Relaxed structures from a DFT study of gaseous PbF3; name: lead trifluoride

They can include metastable forms and fragments. An ion may have rearranged or come apart. Learned potentials proposed many of the starting structures.

The neutral form of PbF3 (3 F and 1 Pb atoms, doublet), relaxed in ωB97X-D3(BJ):
4
pbc="F F F"
Pb 0.256 -0.008 0.494
F 0.257 -1.839 -0.368
F -1.671 0.582 0.668
F 1.158 1.265 -0.794

The cation of PbF3 (3 F and 1 Pb atoms, charge +1, singlet), relaxed in ωB97X-D3(BJ):
4
pbc="F F F"
Pb 0.002 0 -0.002
F 0.386 -1.883 -0.166
F -1.676 0.572 0.76
F 1.288 1.311 -0.592

The anion of PbF3 (3 F and 1 Pb atoms, charge -1, singlet), relaxed in ωB97X-D3(BJ):
4
pbc="F F F"
Pb -0.152 0.778 -0.133
F 0.435 0.116 1.792
F 1.378 -0.216 -1.21
F -1.661 -0.677 -0.449
